Relaxed structures from a DFT study of W on Hf's site in free-standing monolayer 1T-HfSe2

They can include metastable forms and reference structures, such as a clean host or a free molecule. Learned potentials proposed many of the starting structures, and made any amorphous part.

A slab (Hf35Se72W, charge -2, net moment 2 μB), relaxed in r2SCAN+rVV10:
108
Lattice="22.5286 0 0 -11.2643 19.5103 0 0 0 19" pbc="T T F"
Se 1.821 1.053 7.912
Se 5.608 1.075 7.942
Se 9.383 1.081 7.95
Se 20.709 1.051 7.915
Se 0.001 4.312 7.925
Se 3.735 4.321 7.944
Se 7.504 4.335 7.941
Se 15.026 4.332 7.939
Se 18.795 4.319 7.944
Se -1.87 7.579 7.938
Se 1.874 7.58 7.94
Se 16.902 7.585 7.942
Se -3.754 10.842 7.933
Se 0.003 10.84 7.944
Se 3.759 10.843 7.946
Se 11.263 10.85 7.949
Se 15.016 10.849 7.949
Se -5.64 14.104 7.944
Se -1.878 14.096 7.944
Se 13.135 14.119 7.949
Se -3.767 17.343 7.946
Se 0.004 17.342 7.945
Se -7.531 17.355 7.932
Se 7.53 17.353 7.94
Se 11.262 17.406 7.922
Se 13.15 1.08 7.951
Se 16.922 1.072 7.951
Se 11.265 4.337 7.953
Se 5.629 7.588 7.953
Se 9.387 7.592 7.955
Se 13.141 7.59 7.952
Se 7.512 10.85 7.962
Se 1.884 14.096 7.954
Se 5.64 14.104 7.957
Se 9.389 14.118 7.958
Se 3.77 17.342 7.957
W 0.003 0.001 9.5
Hf 3.651 -0.001 9.497
Hf 7.47 0 9.498
Hf 11.264 0 9.504
Hf 15.058 0 9.507
Hf 18.877 0.003 9.503
Hf -1.824 3.169 9.496
Hf 1.832 3.169 9.495
Hf 5.604 3.233 9.483
Hf 9.378 3.245 9.499
Hf 13.152 3.245 9.5
Hf 16.927 3.235 9.484
Hf -3.735 6.471 9.493
Hf 0.001 6.471 9.505
Hf 3.738 6.471 9.499
Hf 7.499 6.499 9.505
Hf 11.265 6.505 9.508
Hf 15.031 6.5 9.497
Hf -1.878 9.743 9.496
Hf 1.88 9.743 9.502
Hf -5.631 9.756 9.495
Hf 5.633 9.755 9.51
Hf 9.387 9.767 9.511
Hf 13.145 9.769 9.502
Hf -7.526 13.042 9.501
Hf -3.765 13.012 9.498
Hf 0.001 13.006 9.501
Hf 3.768 13.011 9.512
Hf 7.529 13.038 9.514
Hf 11.265 13.041 9.496
Hf -5.662 16.277 9.513
Hf -1.887 16.267 9.505
Hf 1.887 16.266 9.513
Hf 5.661 16.277 9.526
Hf 9.433 16.342 9.507
Hf 13.089 16.343 9.502
Se -1.871 5.393 11.048
Se 1.874 5.391 11.047
Se -3.752 8.662 11.044
Se -1.879 11.919 11.049
Se 0.004 2.104 11.078
Se 3.734 2.155 11.064
Se 7.496 2.167 11.053
Se 11.265 2.169 11.063
Se 15.036 2.17 11.056
Se 18.798 2.158 11.066
Se 5.625 5.405 11.057
Se 9.385 5.414 11.059
Se 13.149 5.417 11.059
Se 16.907 5.408 11.051
Se -0.001 8.66 11.056
Se 3.753 8.66 11.054
Se 7.51 8.668 11.071
Se 11.269 8.673 11.062
Se 15.024 8.67 11.061
Se -5.636 11.925 11.051
Se 1.877 11.919 11.058
Se 5.639 11.925 11.064
Se 9.397 11.933 11.069
Se 13.14 11.933 11.059
Se -7.528 15.191 11.053
Se -3.762 15.177 11.06
Se -0.001 15.174 11.056
Se 3.763 15.178 11.072
Se 7.535 15.192 11.064
Se 11.268 15.2 11.075
Se -5.657 18.436 11.05
Se -1.885 18.43 11.055
Se 1.885 18.431 11.059
Se 5.66 18.439 11.062
Se -9.44 18.458 11.088
Se 9.448 18.46 11.085

A slab (Hf35Se72W, charge -2, net moment 4 μB), relaxed in r2SCAN+rVV10:
108
Lattice="22.5286 0 0 -11.2643 19.5103 0 0 0 19" pbc="T T F"
Se 1.822 1.057 7.919
Se 5.609 1.072 7.947
Se 20.703 1.053 7.919
Se 0 4.32 7.94
Se 3.735 4.326 7.943
Se 7.504 4.334 7.946
Se 11.264 4.336 7.946
Se 15.023 4.333 7.949
Se 18.792 4.324 7.947
Se 5.626 7.589 7.946
Se 13.142 7.59 7.95
Se 7.507 10.846 7.949
Se -7.529 17.351 7.944
Se 7.524 17.35 7.946
Se 11.261 17.4 7.924
Se 9.382 1.08 7.953
Se 13.146 1.079 7.959
Se 16.916 1.071 7.952
Se -1.869 7.583 7.952
Se 1.868 7.584 7.955
Se 9.383 7.592 7.954
Se 16.902 7.588 7.953
Se -3.753 10.844 7.958
Se 0.001 10.84 7.955
Se 3.75 10.845 7.961
Se 11.263 10.848 7.952
Se 15.018 10.847 7.952
Se -5.635 14.101 7.957
Se -1.88 14.092 7.965
Se 1.88 14.092 7.962
Se 5.633 14.102 7.962
Se 9.386 14.113 7.951
Se 13.139 14.117 7.954
Se -3.764 17.338 7.953
Se 0 17.34 7.961
Se 3.763 17.339 7.958
W 0 -0.001 9.499
Hf 3.66 0.001 9.498
Hf 7.477 0.004 9.503
Hf 11.264 0.001 9.512
Hf 18.866 0 9.502
Hf -1.83 3.174 9.498
Hf 1.836 3.181 9.498
Hf 5.607 3.241 9.483
Hf 13.144 3.248 9.507
Hf 16.919 3.24 9.488
Hf 9.38 3.251 9.502
Hf -3.736 6.479 9.505
Hf 0.004 6.478 9.521
Hf 3.743 6.484 9.505
Hf 7.498 6.504 9.504
Hf 11.261 6.506 9.508
Hf 15.026 6.504 9.505
Hf -1.876 9.747 9.516
Hf 1.882 9.746 9.517
Hf -5.632 9.755 9.509
Hf 5.632 9.755 9.512
Hf 9.382 9.764 9.508
Hf 13.14 9.764 9.506
Hf -3.762 13.008 9.516
Hf 0.003 13.005 9.52
Hf 3.766 13.006 9.521
Hf 7.523 13.027 9.511
Hf 11.26 13.033 9.493
Hf 15 13.033 9.508
Hf -5.657 16.273 9.522
Hf -1.881 16.263 9.517
Hf 1.883 16.261 9.522
Hf 5.654 16.268 9.528
Hf 9.426 16.332 9.505
Hf 13.092 16.336 9.505
Hf 3.787 19.508 9.513
Se 0.002 2.108 11.075
Se 3.737 2.158 11.058
Se 7.496 2.171 11.06
Se 11.265 2.172 11.064
Se 15.033 2.173 11.063
Se 18.796 2.157 11.059
Se -1.875 5.39 11.056
Se 1.876 5.393 11.059
Se 5.628 5.405 11.055
Se 9.383 5.418 11.065
Se 13.147 5.418 11.06
Se 16.902 5.407 11.058
Se -3.755 8.661 11.067
Se 0 8.658 11.068
Se 3.757 8.661 11.073
Se 7.514 8.666 11.064
Se 11.264 8.673 11.071
Se 15.018 8.667 11.063
Se -5.64 11.924 11.065
Se -1.881 11.92 11.074
Se 1.882 11.919 11.073
Se 5.641 11.923 11.076
Se 9.397 11.932 11.063
Se 13.133 11.931 11.064
Se -7.531 15.19 11.062
Se -3.764 15.18 11.069
Se 0 15.177 11.08
Se 3.765 15.18 11.075
Se 7.532 15.189 11.067
Se 11.265 15.196 11.066
Se -5.658 18.441 11.056
Se -1.886 18.434 11.062
Se 1.885 18.433 11.069
Se 5.661 18.441 11.061
Se -9.44 18.459 11.081
Se 9.442 18.456 11.08

A slab (Hf35Se72W, charge -2), relaxed in r2SCAN+rVV10:
108
Lattice="22.5286 0 0 -11.2643 19.5103 0 0 0 19" pbc="T T F"
Se 20.649 1.024 7.766
Se 13.142 1.077 7.946
Se 16.913 1.074 7.917
Se 0.006 4.312 7.946
Se 11.262 4.333 7.947
Se 15.032 4.329 7.927
Se 18.833 4.29 7.929
Se 9.382 7.592 7.949
Se 13.146 7.592 7.94
Se 11.265 10.857 7.942
Se 9.386 14.115 7.932
Se 3.756 17.342 7.946
Se 7.511 17.35 7.918
Se 1.778 1.064 8.003
Se 5.577 1.077 7.981
Se 9.367 1.079 7.961
Se 3.723 4.314 7.964
Se 7.494 4.331 7.959
Se -1.859 7.569 7.966
Se 1.86 7.571 7.975
Se 5.618 7.583 7.959
Se 16.923 7.58 7.951
Se -3.749 10.842 7.967
Se -0.01 10.834 7.972
Se 3.743 10.839 7.961
Se 7.503 10.851 7.952
Se 15.025 10.862 7.957
Se -5.643 14.118 7.973
Se -1.891 14.096 7.976
Se 1.868 14.095 7.965
Se 5.626 14.1 7.951
Se 13.133 14.157 7.963
Se -3.783 17.347 7.976
Se -0.011 17.341 7.965
Se -7.546 17.382 7.983
Se 11.232 17.512 7.96
Hf 16.981 3.228 9.448
Hf 9.415 16.336 9.449
Hf 7.469 0.012 9.522
Hf 11.276 0.009 9.513
Hf 15.087 0.007 9.498
Hf 18.911 0.055 9.47
W 22.365 0.258 9.525
Hf -1.719 2.983 9.5
Hf 1.782 3.199 9.53
Hf 5.579 3.236 9.515
Hf 9.374 3.247 9.5
Hf 13.173 3.241 9.489
Hf 18.836 6.39 9.503
Hf 3.724 6.464 9.517
Hf 7.495 6.496 9.501
Hf 11.276 6.5 9.492
Hf 15.055 6.488 9.475
Hf -5.619 9.73 9.508
Hf -1.889 9.723 9.537
Hf 1.867 9.731 9.52
Hf 5.62 9.752 9.505
Hf 9.386 9.77 9.494
Hf 13.152 9.77 9.487
Hf -3.777 13.011 9.533
Hf -0.007 13.002 9.525
Hf 3.76 13.021 9.514
Hf 7.513 13.04 9.501
Hf -7.534 13.051 9.513
Hf 11.266 13.055 9.481
Hf -1.896 16.273 9.53
Hf 1.886 16.275 9.522
Hf 5.665 16.306 9.508
Hf 13.053 16.399 9.524
Hf 3.64 0.015 9.579
Hf -0.028 6.434 9.555
Hf -5.683 16.29 9.55
Se 15.048 2.175 11.037
Se 13.154 5.421 11.041
Se 16.907 5.39 11.041
Se 11.267 8.678 11.045
Se 15.015 8.662 11.048
Se 9.391 11.942 11.047
Se 7.536 15.21 11.046
Se 5.671 18.444 11.05
Se 9.447 18.478 11.024
Se 18.799 2.15 11.059
Se 3.739 2.18 11.101
Se 7.502 2.178 11.071
Se 11.272 2.178 11.055
Se -1.865 5.345 11.072
Se 1.876 5.405 11.092
Se 5.629 5.421 11.072
Se 9.389 5.425 11.053
Se -3.762 8.642 11.06
Se -0.003 8.658 11.083
Se 3.756 8.669 11.069
Se 7.513 8.677 11.055
Se -5.655 11.926 11.063
Se -1.886 11.921 11.077
Se 1.877 11.923 11.068
Se 5.64 11.935 11.059
Se 13.124 11.937 11.053
Se -7.562 15.209 11.071
Se -3.773 15.183 11.082
Se -0.004 15.182 11.072
Se 3.763 15.184 11.061
Se 11.24 15.21 11.054
Se -5.661 18.444 11.093
Se -1.888 18.441 11.068
Se 1.888 18.439 11.058
Se -9.523 18.534 11.086
Se 0.062 2.132 11.234

A slab (Hf35Se72W, charge -2, net moment 2 μB), relaxed in HSE06:
108
Lattice="22.623 0 0 -11.3115 19.5921 0 0 0 19" pbc="T T F"
Se 1.829 1.059 7.919
Se 5.628 1.079 7.941
Se 9.416 1.084 7.939
Se 13.203 1.085 7.933
Se 16.995 1.08 7.94
Se 20.796 1.059 7.916
Se 0 4.332 7.935
Se 3.746 4.338 7.946
Se 7.531 4.35 7.929
Se 18.877 4.339 7.946
Se 11.31 4.352 7.936
Se 15.091 4.351 7.929
Se -1.877 7.609 7.947
Se 1.876 7.608 7.941
Se 5.645 7.615 7.94
Se 9.424 7.62 7.93
Se 13.199 7.621 7.937
Se 16.977 7.617 7.941
Se -3.768 10.886 7.935
Se -0.002 10.88 7.941
Se 3.767 10.884 7.928
Se 7.538 10.894 7.935
Se 11.313 10.894 7.925
Se 15.084 10.896 7.942
Se -5.662 14.165 7.943
Se -1.89 14.152 7.934
Se 1.886 14.152 7.934
Se 5.661 14.163 7.929
Se 9.43 14.18 7.936
Se 13.195 14.18 7.938
Se -7.562 17.429 7.931
Se -3.788 17.416 7.941
Se -0.002 17.414 7.927
Se 3.784 17.416 7.934
Se 7.563 17.43 7.925
Se 11.311 17.479 7.914
Hf 3.665 -0.001 9.5
Hf 7.501 0.002 9.494
Hf 11.311 0 9.488
Hf 15.123 0 9.489
Hf 18.956 0.001 9.494
Hf -1.833 3.177 9.502
Hf 1.835 3.18 9.501
Hf 5.626 3.249 9.482
Hf 9.416 3.259 9.487
Hf 13.205 3.258 9.485
Hf 16.996 3.252 9.479
Hf -3.749 6.498 9.5
Hf 0.002 6.5 9.517
Hf 3.752 6.498 9.498
Hf 7.529 6.527 9.487
Hf 11.311 6.532 9.489
Hf 15.093 6.529 9.489
Hf -5.655 9.798 9.496
Hf -1.886 9.785 9.502
Hf 1.888 9.785 9.498
Hf 5.656 9.797 9.489
Hf 9.424 9.807 9.482
Hf 13.198 9.81 9.487
Hf -7.561 13.097 9.496
Hf -3.781 13.066 9.499
Hf 0.001 13.062 9.489
Hf 3.781 13.064 9.49
Hf 7.561 13.095 9.487
Hf 11.31 13.095 9.475
Hf -5.685 16.344 9.512
Hf -1.895 16.335 9.494
Hf 1.894 16.334 9.489
Hf 5.682 16.341 9.502
Hf 9.475 16.416 9.493
Hf 13.143 16.416 9.497
W -11.31 19.589 9.5
Se 7.531 2.178 11.048
Se 11.312 2.177 11.049
Se 15.095 2.176 11.043
Se 9.425 5.44 11.043
Se 13.199 5.44 11.047
Se 16.972 5.429 11.049
Se 3.774 8.701 11.046
Se 11.311 8.711 11.041
Se -1.883 11.974 11.048
Se 1.888 11.975 11.048
Se 5.664 11.977 11.039
Se 9.433 11.983 11.045
Se 13.189 11.982 11.045
Se 0.003 15.24 11.042
Se -7.562 15.254 11.05
Se 7.563 15.253 11.042
Se -5.679 18.515 11.05
Se -1.89 18.508 11.046
Se 1.893 18.507 11.039
Se 5.68 18.512 11.047
Se 0.002 2.111 11.08
Se 3.753 2.166 11.067
Se 18.872 2.164 11.063
Se -1.881 5.416 11.058
Se 1.885 5.415 11.054
Se 5.654 5.431 11.053
Se -3.77 8.7 11.05
Se 0.002 8.701 11.063
Se 7.544 8.708 11.05
Se 15.08 8.707 11.054
Se -5.662 11.977 11.051
Se -3.775 15.244 11.058
Se 3.778 15.242 11.05
Se 11.311 15.259 11.061
Se -9.48 18.533 11.086
Se 9.48 18.532 11.078

A slab (Hf35Se72W, charge +2), relaxed in HSE06:
108
Lattice="22.623 0 0 -11.3115 19.5921 0 0 0 19" pbc="T T F"
Se 5.604 1.105 7.936
Se -3.782 10.871 7.931
Se -0.002 10.88 7.928
Se 3.778 10.881 7.947
Se 15.06 10.886 7.948
Se -5.676 14.14 7.918
Se -1.889 14.156 7.909
Se 1.888 14.16 7.922
Se 13.164 14.178 7.938
Se -7.566 17.418 7.932
Se -3.774 17.444 7.916
Se 0.002 17.44 7.928
Se 3.781 17.441 7.94
Se 11.304 17.476 7.868
Se 1.78 1.086 7.971
Se 9.407 1.109 7.953
Se 13.202 1.101 7.962
Se 17.01 1.082 7.974
Se 0.009 4.32 8.007
Se 3.726 4.338 8.006
Se 15.094 4.348 7.982
Se 18.9 4.315 7.996
Se 7.524 4.355 7.984
Se 11.307 4.358 7.983
Se -1.886 7.598 7.954
Se 1.88 7.607 7.963
Se 5.658 7.621 7.973
Se 9.422 7.622 7.986
Se 13.193 7.619 7.982
Se 16.965 7.608 7.963
Se 7.552 10.893 7.967
Se 11.306 10.895 7.981
Se 5.668 14.158 7.951
Se 9.436 14.205 7.992
Se 7.58 17.414 7.984
Se 20.856 1.017 8.072
W -11.139 19.386 9.244
Hf -5.609 16.31 9.435
Hf 7.581 0.019 9.504
Hf 11.325 0.014 9.515
Hf 15.081 0.021 9.525
Hf 5.641 3.299 9.542
Hf 9.422 3.28 9.544
Hf 13.2 3.274 9.539
Hf 16.983 3.269 9.538
Hf 3.776 6.547 9.518
Hf 7.546 6.538 9.546
Hf 11.315 6.526 9.545
Hf 15.08 6.525 9.537
Hf 18.851 6.511 9.522
Hf -0.015 6.566 9.52
Hf -1.891 9.804 9.49
Hf 1.883 9.808 9.496
Hf 5.643 9.792 9.528
Hf 9.428 9.787 9.547
Hf 13.188 9.785 9.542
Hf 16.977 9.769 9.512
Hf 7.518 13.023 9.51
Hf 11.292 13.048 9.544
Hf 15.103 13.002 9.496
Hf -3.757 13.055 9.463
Hf 0.002 13.059 9.47
Hf 3.759 13.066 9.486
Hf -9.335 16.228 9.519
Hf -1.873 16.324 9.464
Hf 1.87 16.33 9.482
Hf 5.608 16.336 9.488
Hf -7.453 19.581 9.492
Hf -1.845 3.267 9.625
Hf 9.316 16.277 9.631
Hf 7.527 19.585 9.563
Hf 1.845 3.345 9.657
Se 0.03 2.009 11.007
Se -1.89 11.986 11.038
Se 1.874 11.988 11.048
Se -3.779 15.246 11.024
Se -0.01 15.244 11.035
Se -9.603 18.574 10.985
Se 9.624 18.586 10.955
Se 3.753 2.113 11.073
Se 7.521 2.162 11.077
Se 11.307 2.169 11.084
Se 15.09 2.172 11.088
Se 18.861 2.153 11.115
Se 5.636 5.443 11.099
Se 9.419 5.444 11.104
Se 13.2 5.443 11.101
Se 16.979 5.44 11.091
Se -1.878 5.457 11.112
Se 1.875 5.481 11.132
Se -3.768 8.719 11.064
Se -0.006 8.723 11.066
Se 3.758 8.723 11.078
Se 7.529 8.717 11.095
Se 11.31 8.715 11.103
Se 15.092 8.715 11.083
Se -5.655 11.999 11.052
Se 5.647 11.999 11.073
Se 9.416 11.992 11.093
Se 13.208 11.993 11.076
Se 3.762 15.246 11.051
Se -7.529 15.273 11.066
Se 7.509 15.256 11.124
Se 11.343 15.283 11.058
Se -5.701 18.483 11.051
Se -1.912 18.495 11.052
Se 1.88 18.499 11.061
Se 5.663 18.491 11.089

A slab (Hf35Se72W, charge +2), relaxed in HSE06:
108
Lattice="22.623 0 0 -11.3115 19.5921 0 0 0 19" pbc="T T F"
Se 13.187 1.099 7.945
Se 16.962 1.104 7.896
Se 0.049 4.303 7.939
Se 15.065 4.357 7.949
Se 18.814 4.363 7.877
Se -1.897 7.6 7.909
Se 1.891 7.591 7.929
Se 16.947 7.614 7.937
Se -3.787 10.877 7.913
Se -0.005 10.876 7.897
Se 3.778 10.873 7.917
Se 7.545 10.872 7.945
Se 15.057 10.886 7.94
Se -5.679 14.15 7.915
Se 9.443 14.148 7.913
Se 13.17 14.128 7.884
Se -1.895 14.153 7.899
Se 1.886 14.152 7.896
Se 5.667 14.153 7.909
Se -3.785 17.436 7.933
Se -0.004 17.429 7.921
Se 3.779 17.425 7.908
Se 7.567 17.415 7.885
Se -7.562 17.47 7.949
Se 1.74 0.98 8.012
Se 20.909 1.032 8.004
Se 5.629 1.116 7.952
Se 9.402 1.104 7.962
Se 3.769 4.303 7.962
Se 7.53 4.348 7.994
Se 11.297 4.356 7.981
Se 5.653 7.587 7.96
Se 9.419 7.61 7.982
Se 13.178 7.614 7.971
Se 11.303 10.877 7.959
Se 11.344 17.623 8.043
Hf 18.875 0.029 9.388
Hf 20.643 3.278 9.355
Hf 13.181 16.211 9.374
Hf 9.432 16.321 9.437
Hf 3.899 0.023 9.503
Hf 1.942 3.344 9.524
Hf 13.187 3.263 9.525
Hf 16.928 3.265 9.492
Hf -0.036 6.538 9.464
Hf 15.071 6.532 9.522
Hf 18.837 6.547 9.495
Hf 3.779 6.578 9.508
Hf -1.888 9.805 9.458
Hf 1.872 9.8 9.457
Hf 5.654 9.817 9.493
Hf 9.416 9.785 9.528
Hf 13.188 9.788 9.529
Hf 16.963 9.785 9.486
Hf 11.28 13.026 9.515
Hf 15.1 13.024 9.502
Hf -3.761 13.057 9.459
Hf 0.007 13.063 9.453
Hf 3.766 13.068 9.458
Hf 7.528 13.074 9.475
Hf -5.655 16.299 9.465
Hf -1.88 16.313 9.462
Hf 1.89 16.322 9.461
Hf 5.663 16.339 9.459
Hf -3.709 19.58 9.516
Hf 0.029 19.585 9.497
Hf 3.789 19.58 9.48
Hf 5.695 3.294 9.582
Hf 9.44 3.273 9.555
Hf 7.552 6.539 9.552
Hf 11.316 6.532 9.551
W 0.269 0.077 9.744
Se 9.547 18.571 10.93
Se -0.049 2.086 11.046
Se 18.886 2.168 11.001
Se -1.89 5.396 11.005
Se -3.766 8.71 11.037
Se -0.007 8.695 11.02
Se -5.654 11.987 11.042
Se -1.886 11.972 11.016
Se 1.881 11.972 11.015
Se 5.647 11.986 11.038
Se -3.782 15.238 11.025
Se 0.001 15.233 11.018
Se 3.783 15.245 11.014
Se -7.583 15.272 11.016
Se 7.569 15.273 11.024
Se 11.331 15.272 11.02
Se 1.896 18.492 11.04
Se 5.713 18.521 11.008
Se 3.753 2.157 11.083
Se 7.539 2.151 11.099
Se 11.319 2.155 11.084
Se 15.102 2.159 11.056
Se 1.845 5.41 11.077
Se 9.418 5.44 11.11
Se 13.201 5.435 11.091
Se 16.977 5.43 11.051
Se 5.628 5.454 11.099
Se 3.742 8.704 11.054
Se 7.52 8.724 11.083
Se 11.304 8.717 11.094
Se 15.09 8.713 11.069
Se 9.41 11.999 11.065
Se 13.194 11.99 11.059
Se -9.492 18.525 11.123
Se -5.696 18.486 11.077
Se -1.897 18.481 11.06

A slab (Hf35Se72W, charge +1, net moment 1 μB), relaxed in HSE06:
108
Lattice="22.623 0 0 -11.3115 19.5921 0 0 0 19" pbc="T T F"
Se 5.65 1.123 7.897
Se 9.417 1.102 7.945
Se 16.985 1.09 7.946
Se 0.016 4.332 7.948
Se 18.864 4.346 7.947
Se 1.878 7.613 7.948
Se -3.773 10.879 7.941
Se 0 10.884 7.94
Se 3.771 10.889 7.945
Se 15.069 10.893 7.946
Se -5.667 14.144 7.924
Se 13.168 14.143 7.896
Se -1.885 14.154 7.927
Se 1.89 14.157 7.939
Se 5.662 14.166 7.948
Se -7.559 17.431 7.917
Se -3.767 17.434 7.924
Se 0.007 17.427 7.94
Se 3.787 17.426 7.95
Se 7.573 17.42 7.947
Se 1.769 1.017 7.986
Se 20.869 1.018 8.028
Se 13.203 1.094 7.955
Se 3.758 4.34 7.956
Se 7.541 4.359 7.957
Se 11.314 4.359 7.964
Se 15.088 4.355 7.959
Se -1.883 7.606 7.95
Se 5.655 7.619 7.954
Se 9.429 7.622 7.96
Se 13.197 7.622 7.964
Se 16.969 7.618 7.955
Se 7.545 10.892 7.954
Se 11.311 10.889 7.959
Se 9.436 14.174 7.956
Se 11.32 17.559 7.985
Hf 3.865 0.053 9.402
Hf 13.202 16.224 9.4
Hf 7.589 0.005 9.5
Hf 11.341 0.006 9.503
Hf 15.111 0.001 9.518
Hf 18.898 0.025 9.476
Hf 20.743 3.223 9.477
Hf 1.865 3.257 9.525
Hf 5.659 3.311 9.518
Hf 9.432 3.277 9.524
Hf 13.203 3.268 9.519
Hf 16.973 3.267 9.512
Hf -3.754 6.513 9.518
Hf -0.008 6.524 9.513
Hf 3.758 6.537 9.496
Hf 7.545 6.546 9.514
Hf 11.32 6.531 9.526
Hf 15.087 6.53 9.519
Hf -5.643 9.775 9.504
Hf -1.881 9.797 9.498
Hf 1.885 9.797 9.502
Hf 5.649 9.805 9.503
Hf 9.418 9.792 9.515
Hf 13.193 9.792 9.526
Hf -7.517 13.025 9.501
Hf 11.277 13.042 9.52
Hf -3.759 13.065 9.481
Hf 0.01 13.061 9.494
Hf 3.775 13.07 9.501
Hf 7.534 13.077 9.497
Hf -5.65 16.328 9.451
Hf -1.878 16.322 9.481
Hf 1.891 16.33 9.498
Hf 5.662 16.345 9.512
Hf 9.428 16.355 9.524
W -11.102 19.474 9.65
Se 0.004 2.079 11.037
Se 3.77 2.135 11.044
Se -1.89 11.981 11.048
Se -0.005 15.246 11.048
Se -7.573 15.29 11.022
Se -3.787 15.252 11.031
Se 11.352 15.267 11.043
Se -5.711 18.512 11.022
Se 9.517 18.555 11.037
Se 7.532 2.171 11.057
Se 11.314 2.174 11.07
Se 15.095 2.177 11.071
Se 18.872 2.17 11.062
Se -1.876 5.415 11.062
Se 1.883 5.423 11.069
Se 5.643 5.446 11.073
Se 9.42 5.447 11.077
Se 13.201 5.444 11.079
Se 16.978 5.438 11.071
Se -3.769 8.714 11.063
Se 0 8.705 11.059
Se 3.766 8.706 11.061
Se 7.535 8.716 11.073
Se 11.308 8.716 11.078
Se 15.09 8.714 11.071
Se -5.66 11.998 11.056
Se 1.883 11.979 11.056
Se 5.659 11.985 11.061
Se 9.42 11.989 11.074
Se 13.202 11.991 11.059
Se 3.777 15.247 11.059
Se 7.561 15.258 11.069
Se -9.481 18.541 11.104
Se -1.905 18.502 11.055
Se 1.884 18.506 11.062
Se 5.688 18.517 11.061

A slab (Hf35Se72W, charge +2), relaxed in HSE06:
108
Lattice="22.623 0 0 -11.3115 19.5921 0 0 0 19" pbc="T T F"
Se 20.87 1.007 7.946
Se 5.656 1.121 7.885
Se 9.409 1.105 7.932
Se 13.187 1.103 7.922
Se 16.938 1.112 7.856
Se 0.037 4.324 7.872
Se 3.784 4.324 7.905
Se 15.069 4.362 7.928
Se 18.819 4.366 7.857
Se -1.891 7.606 7.889
Se 1.89 7.604 7.895
Se 5.664 7.605 7.926
Se 16.951 7.621 7.924
Se -3.782 10.879 7.906
Se -0.003 10.881 7.884
Se 3.78 10.88 7.896
Se 7.56 10.889 7.929
Se 15.06 10.892 7.935
Se -5.674 14.148 7.912
Se 13.169 14.136 7.893
Se -1.891 14.154 7.89
Se 1.888 14.155 7.884
Se 5.674 14.155 7.899
Se 9.462 14.157 7.912
Se -7.575 17.43 7.927
Se -3.778 17.432 7.91
Se -0.001 17.428 7.904
Se 3.78 17.427 7.89
Se 7.592 17.397 7.88
Se 1.72 0.954 8.029
Se 7.542 4.356 7.951
Se 11.306 4.363 7.955
Se 9.429 7.62 7.958
Se 13.187 7.621 7.956
Se 11.312 10.885 7.956
Se 11.346 17.621 8.027
Hf 18.844 0.06 9.313
Hf 20.689 3.24 9.314
Hf 3.892 0.055 9.392
Hf 1.924 3.3 9.433
Hf -0.02 6.523 9.439
Hf -1.881 9.797 9.448
Hf 1.876 9.797 9.44
Hf 0.008 13.057 9.444
Hf 3.765 13.069 9.44
Hf 13.217 16.192 9.406
Hf 1.885 16.322 9.448
Hf 5.65 16.349 9.441
Hf 9.413 16.27 9.446
Hf 11.337 0.001 9.474
Hf 5.686 3.306 9.523
Hf 9.437 3.274 9.52
Hf 13.191 3.266 9.503
Hf 16.941 3.281 9.465
Hf -3.759 6.526 9.467
Hf 7.551 6.542 9.514
Hf 11.319 6.527 9.53
Hf 15.079 6.535 9.504
Hf 3.764 6.558 9.465
Hf -5.642 9.773 9.477
Hf 5.646 9.801 9.465
Hf 9.422 9.781 9.517
Hf 13.196 9.782 9.524
Hf -7.502 13.013 9.494
Hf 11.295 13.014 9.53
Hf -3.754 13.06 9.452
Hf 7.513 13.05 9.47
Hf -5.639 16.32 9.451
Hf -1.876 16.315 9.451
Hf -3.711 19.585 9.492
Hf 3.777 19.585 9.469
W -11.126 19.461 9.776
Se -0.017 2.061 10.937
Se 3.752 2.149 11.017
Se 15.107 2.168 11.032
Se 18.897 2.151 10.963
Se -1.879 5.379 10.973
Se 1.863 5.397 11.016
Se 16.989 5.426 11.032
Se -3.759 8.703 11.023
Se 0.002 8.688 10.999
Se 3.755 8.704 11.022
Se -5.648 11.989 11.04
Se -1.879 11.97 11.007
Se 1.888 11.972 11
Se 5.651 11.99 11.024
Se -3.777 15.243 11.014
Se 0.005 15.236 11.007
Se 3.788 15.248 11
Se -7.568 15.28 11.027
Se 7.567 15.283 11.023
Se 11.328 15.267 11.026
Se -5.708 18.511 11.02
Se -1.896 18.491 11.037
Se 1.893 18.497 11.023
Se 5.711 18.531 10.973
Se 9.509 18.58 10.953
Se 7.532 2.163 11.055
Se 11.317 2.163 11.057
Se 5.628 5.449 11.055
Se 9.417 5.442 11.078
Se 13.205 5.438 11.07
Se 7.52 8.72 11.058
Se 11.307 8.715 11.08
Se 15.099 8.709 11.06
Se 9.406 11.993 11.06
Se 13.208 11.987 11.061
Se -9.464 18.526 11.144
